Relaxed surfaces of Ag2HgSnSe3S (Cm)

Miller indices refer to the conventional cell with roughly a = 8.2 Å, b = 8.3 Å, c = 7.3 Å, beta = 123.8°. A slab's termination, or an adsorbate's site, needn't be the most stable one. Unless it was free, the lattice is the bulk crystal's, which may come from another functional.

A (11-2) slab (8 Ag, 4 Hg, 4 S, 12 Se and 4 Sn atoms), relaxed in r2SCAN+rVV10 with the first 12 atoms held:
32
Lattice="5.854 0 0 2.8292 10.6902 0 0 0 27.2936" pbc="T T F"
Hg 7.063 7.674 11.261
Se 2.842 5.648 11.724
Ag 1.257 3.67 12.315
Se 2.685 1.464 12.446
Sn 4.125 10.091 12.956
Se 5.639 8.131 13.44
Ag 4.369 5.897 13.854
S 5.702 3.867 14.345
Hg 4.159 1.799 14.588
Se 8.621 10.464 15.051
Ag 7.036 8.486 15.642
Se 2.61 6.28 15.773
S 3.036 4.819 7.579
Se 3.003 0.681 7.734
Ag 7.219 6.364 8.149
Hg 1.688 2.672 8.547
Se 5.369 7.619 9.164
Ag 4.28 10.312 9.351
Sn 4.251 5.332 9.592
Ag 3.991 0.981 10.122
Se 5.59 3.221 10.176
S 2.638 9.873 11.042
Sn 1.209 4.224 16.322
Se 2.556 2.09 16.729
Ag 0.964 0.068 17.554
S 5.467 8.796 17.577
Hg 4.067 6.336 18.021
Ag 4.582 2.457 18.226
Se 5.929 4.618 18.558
Sn 7.413 9.041 18.917
Se 5.43 0.541 19.7
Se 2.623 7.144 20.054

A (11-2) slab (12 Ag, 6 Hg, 6 S, 18 Se and 6 Sn atoms), relaxed in r2SCAN+rVV10 with the first 16 atoms held:
48
Lattice="5.854 0 0 2.8292 10.6902 0 0 0 33.9476" pbc="T T F"
Ag 4.369 5.897 13.854
S 5.702 3.867 14.345
Hg 4.159 1.799 14.588
Se 8.621 10.464 15.051
Ag 7.036 8.486 15.642
Se 2.61 6.28 15.773
Sn 1.22 4.217 16.283
Se 2.734 2.257 16.767
Ag 1.464 0.023 17.181
S 5.627 8.683 17.672
Hg 4.084 6.615 17.915
Se 5.717 4.589 18.378
Ag 4.131 2.612 18.969
Se 5.559 0.406 19.1
Sn 6.999 9.033 19.61
Se 2.659 7.073 20.094
Se 2.952 0.649 7.647
S 3.035 4.811 7.555
Ag 7.206 6.342 8.128
Hg 1.691 2.666 8.482
Se 5.351 7.588 9.147
Ag 4.263 10.295 9.302
Sn 4.239 5.298 9.585
Ag 4.077 0.889 9.965
Se 5.588 3.181 10.122
S 2.642 9.807 10.998
Hg 7.065 7.584 11.216
Se 2.812 5.549 11.709
Se 2.796 1.407 12.345
Ag 1.223 3.506 12.292
Sn 4.11 10.114 12.915
Se 5.631 8.125 13.422
Ag 1.466 4.793 20.461
S 2.7 2.74 21.026
Hg 1.134 0.614 21.317
Se 5.67 9.343 21.786
Se 5.544 5.224 22.398
Ag 4.004 7.368 22.385
Sn 4.099 3.192 22.95
Se 5.437 1.061 23.442
S 2.479 7.771 24.298
Ag 6.679 9.744 24.285
Hg 6.927 5.27 24.689
Ag 1.638 1.431 24.907
Se 2.985 3.598 25.199
Sn 4.445 8.015 25.609
Se 5.268 10.208 26.413
Se 5.519 6.108 26.723
